Relaxed structures from a DFT study of a neutral Si atom on Ga's site in clean GaAs(001)-c(4×4)α

They can include metastable forms and reference structures, such as a clean host or a free molecule. Learned potentials proposed many of the starting structures, and made any amorphous part.

A slab (As59Ga50H12Si, net moment 1 μB), relaxed in r2SCAN+rVV10 with the first 28 atoms held:
122
Lattice="11.2954 0 0 0 11.2954 0 0 0 32.5" pbc="T T F"
H 3.413 0.589 6
H 9.061 0.589 6
H 5.058 2.235 6
H 10.706 2.235 6
H 0.589 3.413 6
H 6.237 3.413 6
H 3.413 6.237 6
H 9.061 6.237 6
H 5.058 7.882 6
H 10.706 7.882 6
H 0.589 9.061 6
H 6.237 9.061 6
As 4.236 1.412 6.994
As 9.883 1.412 6.994
As 1.412 4.236 6.994
As 7.06 4.236 6.994
As 4.236 7.06 6.994
As 9.883 7.06 6.994
As 1.412 9.883 6.994
As 7.06 9.883 6.994
Ga 0 0 8.406
Ga 5.648 0 8.406
Ga 2.824 2.824 8.406
Ga 8.472 2.824 8.406
Ga 0 5.648 8.406
Ga 5.648 5.648 8.406
Ga 2.824 8.472 8.406
Ga 8.472 8.472 8.406
As 1.421 1.372 9.817
As 7.071 1.373 9.818
As 4.198 4.248 9.822
As 9.845 4.246 9.814
As 1.423 7.021 9.818
As 7.07 7.021 9.815
As 4.196 9.894 9.814
As 9.845 9.895 9.821
Ga 5.614 2.786 11.201
Ga 11.254 2.784 11.194
Ga 5.609 8.434 11.192
Ga 11.259 8.432 11.201
Ga 2.75 5.578 11.268
Ga 8.397 5.573 11.259
Ga 2.747 11.217 11.261
Ga 8.396 11.222 11.267
As 4.189 1.362 12.614
As 9.835 1.372 12.625
As 4.193 7.024 12.624
As 9.835 7.011 12.617
As 1.34 4.168 12.658
As 7.002 4.171 12.668
As 1.35 9.813 12.669
As 6.989 9.813 12.661
Ga 2.777 2.76 14.039
Ga 5.597 5.613 14.048
Ga 11.225 5.594 14.049
Ga 8.424 8.407 14.049
Ga 5.578 11.242 14.049
Ga 11.232 11.249 14.05
Ga 8.431 2.769 14.072
Ga 2.786 8.415 14.072
As 4.18 4.187 15.438
As 6.994 1.349 15.455
As 1.365 1.358 15.459
As 9.839 4.189 15.496
As 1.356 6.988 15.455
As 7.014 7.007 15.473
As 4.182 9.845 15.496
As 9.824 9.831 15.451
Ga 11.253 2.746 16.894
Ga 5.593 2.787 16.85
Ga 2.781 5.587 16.859
Ga 8.412 5.601 16.906
Ga 5.607 8.418 16.896
Ga 11.245 8.416 16.852
Ga 2.741 11.246 16.903
Ga 8.41 11.239 16.861
As 9.819 1.341 18.276
As 4.166 1.405 18.321
As 1.402 4.164 18.327
As 6.997 4.151 18.279
As 4.154 7 18.272
As 9.861 7.013 18.285
As 1.339 9.816 18.283
As 7.01 9.858 18.292
Ga 5.508 5.511 19.65
Si 2.781 2.779 19.716
Ga 8.426 2.758 19.703
Ga 11.255 5.615 19.749
Ga 2.761 8.423 19.703
Ga 8.47 8.468 19.697
Ga 11.22 11.223 19.696
Ga 5.612 11.258 19.749
As 6.972 6.971 20.911
As 1.392 1.391 21.036
As 7.038 1.365 21.148
As 9.872 4.142 21.082
As 1.367 7.036 21.148
As 4.141 9.872 21.082
As 4.114 4.114 21.185
As 9.854 9.855 21.204
Ga 8.324 5.567 22.323
Ga 5.569 8.325 22.322
Ga 2.779 0.036 22.568
Ga 8.548 0.12 22.64
Ga 5.569 2.627 22.644
Ga 0.038 2.78 22.566
Ga 2.626 5.568 22.645
Ga 0.121 8.548 22.639
As 9.728 6.999 23.721
As 6.999 9.728 23.722
As 6.962 4.284 23.914
As 4.285 6.962 23.911
As 4.126 1.338 24.136
As 10.091 1.29 24.123
As 1.339 4.126 24.137
As 1.289 10.089 24.125
Ga 9.135 3.444 24.524
Ga 3.445 9.134 24.524
As 10.718 5.272 25.22
As 5.272 10.718 25.22
Ga 6.296 6.296 25.28
As 8.122 8.121 25.256

A slab (As59Ga50H12Si, net moment 1 μB), relaxed in r2SCAN+rVV10 with the first 28 atoms held:
122
Lattice="11.2954 0 0 0 11.2954 0 0 0 32.5" pbc="T T F"
H 3.413 0.589 6
H 9.061 0.589 6
H 5.058 2.235 6
H 10.706 2.235 6
H 0.589 3.413 6
H 6.237 3.413 6
H 3.413 6.237 6
H 9.061 6.237 6
H 5.058 7.882 6
H 10.706 7.882 6
H 0.589 9.061 6
H 6.237 9.061 6
As 4.236 1.412 6.994
As 9.883 1.412 6.994
As 1.412 4.236 6.994
As 7.06 4.236 6.994
As 4.236 7.06 6.994
As 9.883 7.06 6.994
As 1.412 9.883 6.994
As 7.06 9.883 6.994
Ga 0 0 8.406
Ga 5.648 0 8.406
Ga 2.824 2.824 8.406
Ga 8.472 2.824 8.406
Ga 0 5.648 8.406
Ga 5.648 5.648 8.406
Ga 2.824 8.472 8.406
Ga 8.472 8.472 8.406
As 1.422 1.374 9.815
As 7.073 1.369 9.822
As 4.192 4.248 9.823
As 9.845 4.246 9.812
As 1.428 7.019 9.821
As 7.07 7.021 9.81
As 4.197 9.894 9.815
As 9.843 9.899 9.822
Ga 5.603 2.778 11.195
Ga 11.256 2.787 11.192
Ga 8.396 5.573 11.249
Ga 5.611 8.431 11.19
Ga 11.266 8.441 11.194
Ga 2.748 5.574 11.282
Ga 2.749 11.221 11.258
Ga 8.398 11.222 11.283
As 4.187 1.36 12.618
As 9.843 1.384 12.631
As 6.994 4.171 12.648
As 4.208 7.018 12.629
As 9.836 7.014 12.6
As 1.327 4.166 12.674
As 1.352 9.823 12.663
As 6.989 9.798 12.671
Ga 2.772 2.755 14.051
Ga 8.404 2.771 14.056
Ga 5.591 5.579 14.055
Ga 11.222 5.626 14.052
Ga 2.792 8.421 14.054
Ga 8.453 8.406 14.052
Ga 5.576 11.234 14.052
Ga 11.244 11.262 14.056
As 7.009 1.341 15.438
As 4.17 4.185 15.448
As 1.366 7.005 15.437
As 9.827 9.842 15.447
As 1.358 1.368 15.475
As 9.796 4.217 15.511
As 7.042 6.975 15.501
As 4.191 9.821 15.485
Ga 5.6 2.763 16.826
Ga 11.247 8.419 16.831
Ga 11.253 2.772 16.932
Ga 2.753 5.592 16.862
Si 8.409 5.596 16.897
Ga 5.601 8.414 16.936
Ga 2.769 11.244 16.909
Ga 8.415 11.243 16.869
As 7.027 4.186 18.244
As 9.817 6.984 18.247
As 9.83 1.331 18.282
As 4.209 1.386 18.284
As 1.382 4.194 18.299
As 4.145 6.992 18.276
As 1.329 9.814 18.281
As 7.018 9.859 18.295
Ga 2.795 2.779 19.73
Ga 8.457 2.76 19.707
Ga 5.514 5.54 19.684
Ga 11.254 5.581 19.727
Ga 2.753 8.427 19.709
Ga 8.444 8.465 19.705
Ga 11.223 11.212 19.733
Ga 5.603 11.267 19.729
As 6.982 6.98 20.935
As 1.363 1.353 21.062
As 7.023 1.388 21.129
As 9.882 4.135 21.097
As 1.351 7.029 21.13
As 4.131 9.885 21.077
As 4.168 4.151 21.211
As 9.845 9.829 21.2
Ga 8.333 5.559 22.339
Ga 5.554 8.343 22.323
Ga 2.741 0.03 22.579
Ga 8.535 0.13 22.625
Ga 0.042 2.731 22.581
Ga 5.571 2.665 22.65
Ga 2.659 5.566 22.624
Ga 0.126 8.535 22.648
As 9.738 6.992 23.73
As 6.99 9.743 23.717
As 6.987 4.28 23.941
As 4.274 6.987 23.918
As 4.123 1.343 24.117
As 10.067 1.277 24.142
As 1.352 4.121 24.112
As 1.284 10.069 24.152
Ga 9.158 3.447 24.557
Ga 3.45 9.155 24.558
As 10.754 5.271 25.226
As 8.123 8.133 25.247
As 5.278 10.748 25.227
Ga 6.299 6.314 25.256

A slab (As59Ga50H12Si, net moment 1 μB), relaxed in r2SCAN+rVV10 with the first 28 atoms held:
122
Lattice="11.2954 0 0 0 11.2954 0 0 0 32.5" pbc="T T F"
H 3.413 0.589 6
H 9.061 0.589 6
H 5.058 2.235 6
H 10.706 2.235 6
H 0.589 3.413 6
H 6.237 3.413 6
H 3.413 6.237 6
H 9.061 6.237 6
H 5.058 7.882 6
H 10.706 7.882 6
H 0.589 9.061 6
H 6.237 9.061 6
As 4.236 1.412 6.994
As 9.883 1.412 6.994
As 1.412 4.236 6.994
As 7.06 4.236 6.994
As 4.236 7.06 6.994
As 9.883 7.06 6.994
As 1.412 9.883 6.994
As 7.06 9.883 6.994
Ga 0 0 8.406
Ga 5.648 0 8.406
Ga 2.824 2.824 8.406
Ga 8.472 2.824 8.406
Ga 0 5.648 8.406
Ga 5.648 5.648 8.406
Ga 2.824 8.472 8.406
Ga 8.472 8.472 8.406
As 1.418 1.375 9.818
As 7.071 1.373 9.815
As 4.196 4.247 9.817
As 9.849 4.244 9.818
As 1.424 7.02 9.818
As 7.068 7.025 9.817
As 4.198 9.89 9.818
As 9.844 9.895 9.819
Ga 5.61 2.784 11.191
Ga 11.257 2.785 11.21
Ga 5.609 8.432 11.208
Ga 11.258 8.434 11.198
Ga 2.75 5.572 11.265
Ga 8.402 5.579 11.253
Ga 2.742 11.214 11.254
Ga 8.395 11.223 11.265
As 4.187 1.361 12.604
As 9.827 1.37 12.633
As 6.997 4.173 12.649
As 4.194 7.002 12.631
As 9.836 7.014 12.615
As 1.355 4.168 12.675
As 1.346 9.817 12.663
As 6.99 9.827 12.672
Ga 2.779 2.731 14.053
Ga 8.428 2.796 14.059
Ga 5.617 5.603 14.058
Ga 11.227 5.601 14.052
Ga 2.782 8.409 14.054
Ga 8.428 8.412 14.05
Ga 5.551 11.242 14.056
Ga 11.234 11.251 14.055
As 1.366 6.994 15.441
As 1.356 1.357 15.47
As 6.976 1.381 15.474
As 4.209 4.153 15.482
As 9.833 4.188 15.481
As 7.012 7.013 15.47
As 4.18 9.82 15.481
As 9.816 9.842 15.451
Si 5.595 2.761 16.852
Ga 11.25 2.773 16.901
Ga 2.751 5.593 16.892
Ga 8.407 5.597 16.884
Ga 5.603 8.412 16.907
Ga 11.25 8.421 16.858
Ga 2.769 11.243 16.879
Ga 8.416 11.241 16.897
As 6.951 4.121 18.248
As 9.837 1.339 18.281
As 4.231 1.404 18.256
As 1.362 4.196 18.299
As 4.151 7 18.279
As 9.846 7.013 18.278
As 1.347 9.834 18.28
As 7.022 9.838 18.296
Ga 8.421 2.727 19.704
Ga 2.789 2.812 19.728
Ga 5.477 5.51 19.688
Ga 11.25 5.617 19.727
Ga 2.753 8.431 19.709
Ga 8.479 8.459 19.707
Ga 11.225 11.214 19.732
Ga 5.639 11.26 19.728
As 6.986 6.959 20.902
As 1.377 1.353 21.05
As 9.861 4.14 21.06
As 1.365 7.03 21.143
As 4.133 9.899 21.065
As 7.028 1.368 21.16
As 4.151 4.15 21.239
As 9.85 9.84 21.211
Ga 8.328 5.556 22.33
Ga 5.564 8.334 22.295
Ga 0.028 2.744 22.546
Ga 2.746 0.035 22.583
Ga 8.547 0.119 22.645
Ga 2.653 5.574 22.644
Ga 0.13 8.538 22.648
Ga 5.568 2.659 22.661
As 9.735 6.99 23.721
As 6.997 9.726 23.709
As 6.989 4.277 23.94
As 4.288 6.991 23.906
As 4.126 1.337 24.13
As 10.084 1.287 24.135
As 1.33 4.12 24.1
As 1.292 10.068 24.154
Ga 3.458 9.152 24.55
Ga 9.161 3.448 24.554
As 10.747 5.275 25.224
As 8.123 8.121 25.245
As 5.287 10.734 25.219
Ga 6.3 6.31 25.252

A slab (As59Ga50H12Si, net moment 1 μB), relaxed in r2SCAN+rVV10 with the first 28 atoms held:
122
Lattice="11.2954 0 0 0 11.2954 0 0 0 32.5" pbc="T T F"
H 3.413 0.589 6
H 9.061 0.589 6
H 5.058 2.235 6
H 10.706 2.235 6
H 0.589 3.413 6
H 6.237 3.413 6
H 3.413 6.237 6
H 9.061 6.237 6
H 5.058 7.882 6
H 10.706 7.882 6
H 0.589 9.061 6
H 6.237 9.061 6
As 4.236 1.412 6.994
As 9.883 1.412 6.994
As 1.412 4.236 6.994
As 7.06 4.236 6.994
As 4.236 7.06 6.994
As 9.883 7.06 6.994
As 1.412 9.883 6.994
As 7.06 9.883 6.994
Ga 0 0 8.406
Ga 5.648 0 8.406
Ga 2.824 2.824 8.406
Ga 8.472 2.824 8.406
Ga 0 5.648 8.406
Ga 5.648 5.648 8.406
Ga 2.824 8.472 8.406
Ga 8.472 8.472 8.406
As 1.423 1.374 9.811
As 7.076 1.371 9.821
As 9.846 4.246 9.815
As 4.195 4.251 9.822
As 1.425 7.017 9.822
As 7.07 7.021 9.813
As 4.197 9.894 9.812
As 9.84 9.896 9.823
Ga 5.618 2.792 11.194
Ga 11.26 2.784 11.191
Ga 5.608 8.434 11.19
Ga 11.252 8.427 11.195
Ga 2.748 5.573 11.283
Ga 8.396 5.573 11.256
Ga 2.749 11.221 11.251
Ga 8.397 11.222 11.283
As 4.191 1.365 12.603
As 9.856 1.372 12.631
As 4.195 7.031 12.629
As 9.832 7.009 12.615
As 1.347 9.819 12.65
As 1.339 4.152 12.674
As 6.998 4.175 12.662
As 6.976 9.81 12.671
Ga 2.806 2.759 14.052
Ga 8.438 2.774 14.054
Ga 5.594 5.612 14.054
Ga 11.218 5.592 14.052
Ga 2.759 8.417 14.055
Ga 8.419 8.402 14.051
Ga 11.241 11.228 14.058
Ga 5.579 11.268 14.052
As 7.02 1.351 15.436
As 4.18 4.195 15.448
As 1.356 6.994 15.437
As 9.817 9.832 15.448
As 1.396 1.33 15.502
As 9.833 4.179 15.485
As 7.002 7.014 15.474
As 4.153 9.86 15.511
Ga 5.595 2.757 16.824
Ga 11.252 8.423 16.831
Ga 11.248 2.777 16.932
Ga 2.754 5.592 16.863
Ga 8.406 5.597 16.913
Ga 5.605 8.41 16.937
Si 2.77 11.244 16.894
Ga 8.415 11.244 16.869
As 1.377 9.861 18.248
As 4.162 1.338 18.251
As 9.818 1.343 18.282
As 6.977 4.139 18.276
As 1.371 4.205 18.299
As 4.154 6.982 18.278
As 9.863 7.032 18.279
As 7.028 9.849 18.296
Ga 2.759 2.781 19.728
Ga 8.417 2.762 19.708
Ga 5.515 5.504 19.687
Ga 11.251 5.619 19.728
Ga 2.789 8.427 19.708
Ga 8.48 8.464 19.707
Ga 5.604 11.23 19.729
Ga 11.222 11.25 19.73
As 6.987 6.976 20.913
As 1.36 1.357 21.08
As 7.009 1.372 21.131
As 9.875 4.141 21.075
As 1.365 7.045 21.13
As 4.135 9.882 21.098
As 4.154 4.135 21.212
As 9.863 9.843 21.198
Ga 8.332 5.561 22.325
Ga 5.571 8.325 22.322
Ga 2.74 0.033 22.599
Ga 8.536 0.127 22.622
Ga 0.022 2.752 22.573
Ga 2.659 5.571 22.622
Ga 5.564 2.657 22.652
Ga 0.133 8.542 22.652
As 9.737 6.994 23.721
As 7.002 9.731 23.715
As 6.984 4.282 23.929
As 4.286 6.976 23.917
As 4.129 1.339 24.134
As 10.06 1.288 24.136
As 1.34 4.134 24.103
As 1.29 10.064 24.168
Ga 9.151 3.455 24.557
Ga 3.459 9.143 24.554
As 10.747 5.28 25.225
As 8.132 8.128 25.248
As 5.288 10.735 25.224
Ga 6.306 6.305 25.264

A slab (As59Ga50H12Si, net moment 1 μB), relaxed in r2SCAN+rVV10 with the first 28 atoms held:
122
Lattice="11.2954 0 0 0 11.2954 0 0 0 32.5" pbc="T T F"
H 3.413 0.589 6
H 9.061 0.589 6
H 5.058 2.235 6
H 10.706 2.235 6
H 0.589 3.413 6
H 6.237 3.413 6
H 3.413 6.237 6
H 9.061 6.237 6
H 5.058 7.882 6
H 10.706 7.882 6
H 0.589 9.061 6
H 6.237 9.061 6
As 4.236 1.412 6.994
As 9.883 1.412 6.994
As 1.412 4.236 6.994
As 7.06 4.236 6.994
As 4.236 7.06 6.994
As 9.883 7.06 6.994
As 1.412 9.883 6.994
As 7.06 9.883 6.994
Ga 0 0 8.406
Ga 5.648 0 8.406
Ga 2.824 2.824 8.406
Ga 8.472 2.824 8.406
Ga 0 5.648 8.406
Ga 5.648 5.648 8.406
Ga 2.824 8.472 8.406
Ga 8.472 8.472 8.406
As 1.423 1.372 9.812
As 7.069 1.383 9.825
As 4.196 4.248 9.813
As 9.835 4.246 9.822
As 1.434 7.02 9.825
As 7.071 7.02 9.806
As 4.199 9.882 9.823
As 9.845 9.896 9.817
Ga 5.584 2.783 11.203
Ga 11.253 2.781 11.192
Ga 5.636 8.433 11.196
Ga 11.264 8.437 11.198
Ga 2.746 5.548 11.271
Ga 8.398 5.597 11.262
Ga 2.747 11.217 11.258
Ga 8.4 11.227 11.266
As 4.188 1.354 12.615
As 9.833 1.38 12.617
As 4.223 6.985 12.649
As 9.845 7.013 12.611
As 1.33 4.165 12.661
As 6.968 4.201 12.688
As 1.359 9.811 12.661
As 6.991 9.822 12.657
Ga 2.778 2.761 14.032
Ga 8.423 8.406 14.03
Ga 8.436 2.768 14.091
Si 5.591 5.602 14.051
Ga 11.221 5.597 14.061
Ga 2.783 8.418 14.092
Ga 5.579 11.239 14.061
Ga 11.24 11.256 14.061
As 7.013 1.341 15.442
As 4.214 4.221 15.418
As 1.346 7.006 15.443
As 6.975 6.968 15.434
As 9.817 9.824 15.445
As 1.375 1.367 15.468
As 9.833 4.187 15.487
As 4.179 9.839 15.486
Ga 5.628 2.76 16.86
Ga 11.256 2.768 16.909
Ga 2.755 5.622 16.869
Ga 8.402 5.567 16.92
Ga 5.573 8.409 16.911
Ga 11.242 8.426 16.868
Ga 8.421 11.237 16.876
Ga 2.762 11.25 16.918
As 9.831 1.338 18.277
As 4.195 1.39 18.273
As 6.988 4.149 18.297
As 1.388 4.193 18.28
As 4.152 6.992 18.29
As 9.835 7.023 18.268
As 1.335 9.828 18.285
As 7.02 9.833 18.275
Ga 8.433 2.749 19.716
Ga 2.79 2.787 19.734
Ga 5.508 5.511 19.704
Ga 11.255 5.61 19.71
Ga 2.751 8.431 19.716
Ga 8.469 8.466 19.711
Ga 11.218 11.221 19.738
Ga 5.607 11.258 19.711
As 6.982 6.981 20.923
As 1.361 1.36 21.064
As 7.026 1.36 21.137
As 9.888 4.137 21.073
As 1.36 7.024 21.138
As 4.136 9.889 21.073
As 4.149 4.15 21.232
As 9.842 9.843 21.212
Ga 8.339 5.56 22.322
Ga 5.561 8.34 22.32
Ga 2.743 0.033 22.578
Ga 8.535 0.126 22.645
Ga 0.034 2.744 22.577
Ga 5.569 2.654 22.644
Ga 2.653 5.568 22.645
Ga 0.126 8.536 22.644
As 9.736 6.992 23.725
As 6.992 9.736 23.726
As 6.988 4.278 23.922
As 4.279 6.989 23.919
As 4.125 1.34 24.121
As 10.069 1.287 24.146
As 1.34 4.125 24.122
As 1.287 10.068 24.148
Ga 9.154 3.452 24.558
Ga 3.452 9.154 24.558
As 10.744 5.278 25.23
Ga 6.303 6.304 25.248
As 8.125 8.124 25.25
As 5.278 10.744 25.231

A slab (As59Ga50H12Si, net moment 1 μB), relaxed in r2SCAN+rVV10 with the first 28 atoms held:
122
Lattice="11.2954 0 0 0 11.2954 0 0 0 32.5" pbc="T T F"
H 3.413 0.589 6
H 9.061 0.589 6
H 5.058 2.235 6
H 10.706 2.235 6
H 0.589 3.413 6
H 6.237 3.413 6
H 3.413 6.237 6
H 9.061 6.237 6
H 5.058 7.882 6
H 10.706 7.882 6
H 0.589 9.061 6
H 6.237 9.061 6
As 4.236 1.412 6.994
As 9.883 1.412 6.994
As 1.412 4.236 6.994
As 7.06 4.236 6.994
As 4.236 7.06 6.994
As 9.883 7.06 6.994
As 1.412 9.883 6.994
As 7.06 9.883 6.994
Ga 0 0 8.406
Ga 5.648 0 8.406
Ga 2.824 2.824 8.406
Ga 8.472 2.824 8.406
Ga 0 5.648 8.406
Ga 5.648 5.648 8.406
Ga 2.824 8.472 8.406
Ga 8.472 8.472 8.406
As 1.411 1.375 9.822
As 7.072 1.373 9.811
As 4.207 4.244 9.826
As 9.844 4.247 9.808
As 1.424 7.021 9.816
As 7.07 7.011 9.82
As 4.196 9.895 9.813
As 9.844 9.906 9.826
Ga 5.609 2.758 11.203
Ga 11.258 2.812 11.198
Ga 5.605 8.428 11.191
Ga 11.262 8.439 11.198
Ga 2.754 5.577 11.266
Ga 8.42 5.575 11.262
Ga 2.744 11.219 11.258
Ga 8.372 11.219 11.271
As 4.18 1.362 12.615
As 4.203 7.008 12.616
As 9.835 7.022 12.611
As 9.81 1.399 12.651
As 7.025 4.145 12.688
As 1.351 4.168 12.66
As 1.34 9.83 12.661
As 6.988 9.802 12.658
Ga 11.221 5.596 14.031
Ga 5.581 11.241 14.032
Ga 2.777 2.76 14.06
Si 8.427 2.77 14.052
Ga 5.588 5.61 14.091
Ga 2.786 8.416 14.059
Ga 8.424 8.406 14.06
Ga 11.242 11.253 14.093
As 7.045 1.384 15.408
As 9.788 4.152 15.445
As 1.348 6.995 15.435
As 1.376 1.356 15.475
As 4.17 4.188 15.453
As 7.01 7.014 15.475
As 4.19 9.839 15.478
As 9.828 9.823 15.453
Ga 11.247 2.743 16.906
Ga 5.599 2.789 16.86
Ga 2.747 5.598 16.87
Ga 8.377 5.594 16.92
Ga 5.597 8.419 16.913
Ga 11.255 8.414 16.868
Ga 2.775 11.238 16.918
Ga 8.446 11.246 16.875
As 9.829 1.341 18.294
As 4.213 1.372 18.274
As 1.355 4.197 18.279
As 6.987 4.151 18.297
As 4.15 6.994 18.273
As 9.854 7.004 18.269
As 1.342 9.821 18.285
As 7.017 9.866 18.275
Ga 2.785 2.784 19.712
Ga 8.426 2.757 19.725
Ga 5.501 5.52 19.695
Ga 11.254 5.607 19.733
Ga 2.76 8.422 19.714
Ga 8.472 8.469 19.688
Ga 11.226 11.212 19.74
Ga 5.612 11.263 19.733
As 6.982 6.989 20.911
As 1.366 1.358 21.059
As 9.882 4.138 21.086
As 1.368 7.024 21.144
As 4.138 9.883 21.078
As 7.026 1.367 21.152
As 4.143 4.15 21.217
As 9.843 9.837 21.206
Ga 8.331 5.569 22.322
Ga 5.565 8.338 22.322
Ga 2.744 0.031 22.577
Ga 8.539 0.122 22.645
Ga 0.037 2.741 22.577
Ga 5.561 2.662 22.645
Ga 2.657 5.565 22.646
Ga 0.128 8.535 22.644
As 9.734 6.994 23.725
As 6.994 9.735 23.726
As 6.982 4.286 23.92
As 4.284 6.986 23.92
As 4.121 1.342 24.12
As 10.072 1.285 24.147
As 1.342 4.122 24.122
As 1.287 10.068 24.147
Ga 9.15 3.45 24.546
Ga 3.454 9.152 24.554
As 10.74 5.273 25.224
As 5.276 10.745 25.228
Ga 6.303 6.305 25.258
As 8.123 8.122 25.252

A slab (As59Ga50H12Si, net moment 1 μB), relaxed in r2SCAN+rVV10 with the first 28 atoms held:
122
Lattice="11.2954 0 0 0 11.2954 0 0 0 32.5" pbc="T T F"
H 3.413 0.589 6
H 9.061 0.589 6
H 5.058 2.235 6
H 10.706 2.235 6
H 0.589 3.413 6
H 6.237 3.413 6
H 3.413 6.237 6
H 9.061 6.237 6
H 5.058 7.882 6
H 10.706 7.882 6
H 0.589 9.061 6
H 6.237 9.061 6
As 4.236 1.412 6.994
As 9.883 1.412 6.994
As 1.412 4.236 6.994
As 7.06 4.236 6.994
As 4.236 7.06 6.994
As 9.883 7.06 6.994
As 1.412 9.883 6.994
As 7.06 9.883 6.994
Ga 0 0 8.406
Ga 5.648 0 8.406
Ga 2.824 2.824 8.406
Ga 8.472 2.824 8.406
Ga 0 5.648 8.406
Ga 5.648 5.648 8.406
Ga 2.824 8.472 8.406
Ga 8.472 8.472 8.406
As 1.425 1.373 9.808
As 7.059 1.375 9.826
As 4.196 4.247 9.813
As 9.855 4.244 9.822
As 1.423 7.012 9.825
As 7.072 7.02 9.811
As 4.196 9.906 9.821
As 9.844 9.895 9.817
Ga 5.611 2.811 11.205
Ga 11.257 2.76 11.196
Ga 5.613 8.437 11.189
Ga 11.254 8.429 11.2
Ga 2.773 5.577 11.271
Ga 8.4 5.576 11.257
Ga 2.724 11.219 11.264
Ga 8.393 11.22 11.265
As 4.157 1.391 12.649
As 9.833 1.37 12.616
As 4.196 7.028 12.615
As 9.843 7.002 12.613
As 1.37 4.14 12.688
As 7.005 4.173 12.661
As 1.347 9.809 12.662
As 6.98 9.822 12.656
Si 2.773 2.762 14.048
Ga 5.587 5.605 14.035
Ga 11.24 11.257 14.035
Ga 8.433 2.769 14.064
Ga 11.22 5.6 14.089
Ga 2.787 8.415 14.064
Ga 8.423 8.407 14.056
Ga 5.582 11.235 14.089
As 7.02 1.347 15.442
As 1.401 1.393 15.437
As 4.143 4.149 15.416
As 1.355 7.013 15.443
As 9.834 9.842 15.444
As 9.815 4.19 15.486
As 7.002 6.995 15.467
As 4.184 9.82 15.487
Ga 5.595 2.729 16.859
Ga 11.253 2.804 16.907
Ga 2.724 5.589 16.868
Ga 8.401 5.604 16.922
Ga 5.61 8.405 16.914
Ga 11.244 8.428 16.867
Ga 2.799 11.248 16.915
Ga 8.422 11.237 16.876
As 9.845 1.34 18.262
As 4.201 1.374 18.304
As 1.371 4.197 18.311
As 6.971 4.154 18.264
As 4.157 6.973 18.258
As 9.85 7.026 18.283
As 1.338 9.842 18.269
As 7.023 9.846 18.291
Ga 2.788 2.784 19.745
Ga 8.426 2.758 19.688
Ga 5.507 5.508 19.693
Ga 11.248 5.619 19.736
Ga 2.76 8.423 19.688
Ga 8.473 8.469 19.714
Ga 11.222 11.224 19.736
Ga 5.617 11.251 19.737
As 6.98 6.978 20.917
As 1.359 1.358 21.07
As 7.036 1.37 21.136
As 9.871 4.137 21.072
As 1.371 7.035 21.136
As 4.136 9.871 21.072
As 4.153 4.153 21.232
As 9.848 9.848 21.213
Ga 8.327 5.559 22.326
Ga 5.561 8.328 22.324
Ga 2.744 0.023 22.575
Ga 8.54 0.131 22.646
Ga 0.025 2.745 22.573
Ga 5.577 2.66 22.644
Ga 2.66 5.575 22.644
Ga 0.132 8.54 22.645
As 9.736 6.994 23.718
As 6.995 9.735 23.718
As 6.984 4.282 23.933
As 4.284 6.984 23.93
As 4.131 1.334 24.108
As 1.335 4.131 24.11
As 10.071 1.29 24.152
As 1.29 10.068 24.154
Ga 9.153 3.456 24.559
Ga 3.457 9.152 24.559
As 10.744 5.283 25.226
As 8.131 8.13 25.244
As 5.284 10.744 25.226
Ga 6.31 6.31 25.264
